Relaxed structures from a DFT study of a vacancy of Si next to interstitial H in Si (Fd-3m)

They can include metastable forms, forms that only their symmetry keeps from distorting, and reference structures, such as a clean host or a free molecule. Many lattices were held, and may come from another functional. Learned potentials proposed many of the starting structures, and made any amorphous part.

A supercell with the defect (1 H and 215 Si atoms, charge -1), relaxed in HSE06:
216
Lattice="16.3327 0 0 0 0 16.3327 0 -16.3327 0" pbc="T T T"
Si 0.68 -15.652 0.676
Si 6.115 -15.656 0.654
Si 11.569 -15.653 0.683
Si 3.41 -12.933 0.676
Si 8.851 -12.94 0.688
Si 14.292 -12.932 0.684
Si 0.681 -10.199 0.678
Si 6.125 -10.209 0.682
Si 11.571 -10.222 0.693
Si 3.4 -7.478 0.673
Si 8.843 -7.491 0.686
Si 14.286 -7.511 0.705
Si 0.677 -4.751 0.667
Si 6.118 -4.761 0.675
Si 11.553 -4.774 0.696
Si 3.398 -2.036 0.665
Si 8.825 -2.044 0.68
Si 14.288 -2.041 0.683
Si 4.781 -14.289 2.032
Si 15.654 -14.294 2.042
Si 2.046 -11.563 2.032
Si 7.492 -11.571 2.043
Si 10.21 -8.853 2.047
Si 4.763 -8.842 2.037
Si 2.039 -6.114 2.031
Si 7.481 -6.124 2.041
Si 4.762 -3.395 2.035
Si 10.189 -3.403 2.046
Si 15.652 -3.401 2.041
Si 2.044 -0.679 2.036
Si 7.484 -0.677 2.047
Si 12.928 -0.681 2.046
Si 10.216 -14.298 2.057
Si 12.934 -11.585 2.06
Si 15.652 -8.869 2.064
Si 12.925 -6.135 2.051
Si 3.42 -15.651 3.387
Si 8.872 -15.663 3.431
Si 14.299 -15.659 3.408
Si 11.584 -12.951 3.43
Si 0.688 -12.925 3.393
Si 6.142 -12.935 3.408
Si 3.408 -10.206 3.401
Si 8.855 -10.216 3.411
Si 14.299 -10.239 3.433
Si 0.682 -7.483 3.394
Si 6.125 -7.487 3.404
Si 11.571 -7.499 3.417
Si 3.404 -4.759 3.397
Si 8.839 -4.768 3.413
Si 14.288 -4.765 3.401
Si 0.684 -2.039 3.4
Si 6.125 -2.04 3.405
Si 11.56 -2.043 3.401
Si 2.066 -14.277 4.734
Si 7.504 -14.297 4.779
Si 12.952 -14.314 4.8
Si 4.778 -11.566 4.761
Si 10.218 -11.581 4.776
Si 15.664 -11.605 4.8
Si 12.934 -8.866 4.779
Si 2.046 -8.837 4.758
Si 7.492 -8.848 4.766
Si 4.765 -6.119 4.763
Si 10.208 -6.129 4.772
Si 15.65 -6.131 4.755
Si 2.043 -3.403 4.761
Si 7.485 -3.398 4.775
Si 12.922 -3.402 4.753
Si 4.766 -0.679 4.764
Si 10.26 -0.68 4.817
Si 15.662 -0.682 4.769
Si 6.126 -15.652 6.131
Si 0.724 -15.636 6.089
Si 8.881 -12.953 6.148
Si 3.414 -12.922 6.117
Si 0.688 -10.199 6.12
Si 6.142 -10.213 6.13
Si 11.583 -10.236 6.146
Si 3.409 -7.481 6.128
Si 8.851 -7.493 6.134
Si 14.292 -7.489 6.127
Si 0.681 -4.777 6.11
Si 6.118 -4.759 6.136
Si 11.571 -4.763 6.125
Si 14.29 -2.06 6.114
Si 3.398 -2.035 6.123
Si 8.858 -2.041 6.137
Si 11.678 -15.696 6.225
Si 14.323 -12.99 6.185
Si 15.732 -14.352 7.545
Si 4.754 -14.295 7.49
Si 10.263 -14.317 7.512
Si 7.503 -11.584 7.492
Si 12.952 -11.606 7.51
Si 2.066 -11.54 7.472
Si 10.216 -8.862 7.493
Si 4.78 -8.837 7.484
Si 15.654 -8.848 7.489
Si 2.038 -6.117 7.483
Si 7.494 -6.115 7.49
Si 12.932 -6.124 7.487
Si 4.744 -3.395 7.491
Si 10.235 -3.387 7.498
Si 15.668 -3.403 7.454
Si 2.013 -0.689 7.47
Si 7.491 -0.679 7.495
Si 13.146 -0.676 7.64
Si 3.363 -15.642 8.838
Si 0.723 -12.896 8.831
Si 6.126 -12.936 8.847
Si 3.42 -10.193 8.846
Si 0.68 -7.48 8.847
Si 11.569 -7.488 8.848
Si 14.301 -4.757 8.833
Si 6.11 -2.032 8.849
Si 0.4 -1.793 8.786
Si 8.867 -15.662 8.857
Si 11.68 -13.032 8.891
Si 8.872 -10.237 8.858
Si 14.299 -10.214 8.854
Si 6.115 -7.458 8.851
Si 3.307 -4.681 8.856
Si 8.856 -4.75 8.851
Si 11.624 -2.031 8.854
Si 14.86 -15.92 9.108
Si 1.857 -3.24 10.139
Si 13.148 -14.448 10.203
Si 2.013 -14.276 10.218
Si 7.49 -14.299 10.207
Si 4.765 -11.57 10.207
Si 10.261 -11.623 10.207
Si 15.662 -11.575 10.209
Si 7.483 -8.853 10.204
Si 12.929 -8.851 10.208
Si 2.044 -8.841 10.206
Si 4.715 -6.074 10.193
Si 10.192 -6.139 10.211
Si 15.644 -6.121 10.205
Si 7.481 -3.391 10.205
Si 12.908 -3.45 10.22
Si 4.731 -0.668 10.195
Si 10.24 -0.686 10.213
H 15.131 -1.344 10.87
Si 0.404 -15.594 11.325
Si 0.657 -4.726 11.547
Si 3.308 -1.999 11.527
Si 6.11 -15.654 11.559
Si 11.625 -15.659 11.558
Si 3.398 -12.928 11.563
Si 8.859 -12.943 11.568
Si 14.292 -12.922 11.586
Si 0.684 -10.205 11.567
Si 6.125 -10.21 11.567
Si 11.561 -10.207 11.571
Si 3.397 -7.47 11.563
Si 8.824 -7.486 11.572
Si 14.287 -7.488 11.569
Si 11.548 -4.794 11.581
Si 6.093 -4.736 11.559
Si 8.854 -2.038 11.565
Si 14.2 -2.163 11.69
Si 1.86 -0.61 12.771
Si 4.745 -14.296 12.923
Si 10.235 -14.303 12.914
Si 15.67 -14.261 12.932
Si 2.043 -11.566 12.93
Si 7.486 -11.58 12.925
Si 12.922 -11.56 12.928
Si 10.189 -8.851 12.93
Si 4.762 -8.839 12.922
Si 15.652 -8.846 12.928
Si 2.029 -6.098 12.906
Si 7.46 -6.11 12.92
Si 12.917 -6.146 12.942
Si 4.704 -3.365 12.892
Si 10.201 -3.407 12.934
Si 7.48 -0.677 12.918
Si 15.627 -3.468 12.996
Si 12.908 -0.693 12.978
Si 3.309 -15.66 14.21
Si 8.856 -15.656 14.277
Si 14.301 -15.638 14.285
Si 0.682 -12.914 14.305
Si 6.119 -12.941 14.286
Si 11.571 -12.931 14.29
Si 3.403 -10.202 14.287
Si 8.839 -10.218 14.296
Si 14.289 -10.206 14.292
Si 0.677 -7.472 14.279
Si 6.118 -7.48 14.289
Si 11.554 -7.501 14.3
Si 8.829 -4.761 14.289
Si 14.267 -4.812 14.339
Si 3.39 -4.748 14.275
Si 11.549 -2.054 14.321
Si 0.658 -2.019 14.255
Si 6.093 -2.032 14.264
Si 2.039 -14.288 15.645
Si 7.494 -14.295 15.643
Si 4.766 -11.568 15.646
Si 2.04 -8.836 15.642
Si 4.753 -6.114 15.641
Si 2.029 -3.378 15.626
Si 7.459 -3.393 15.637
Si 4.716 -0.665 15.603
Si 15.644 -0.678 15.649
Si 12.932 -14.292 15.652
Si 10.208 -11.577 15.657
Si 15.65 -11.56 15.659
Si 12.925 -8.857 15.661
Si 7.481 -8.846 15.651
Si 15.648 -6.153 15.68
Si 10.195 -6.126 15.652
Si 12.917 -3.415 15.675
Si 10.193 -0.683 15.666
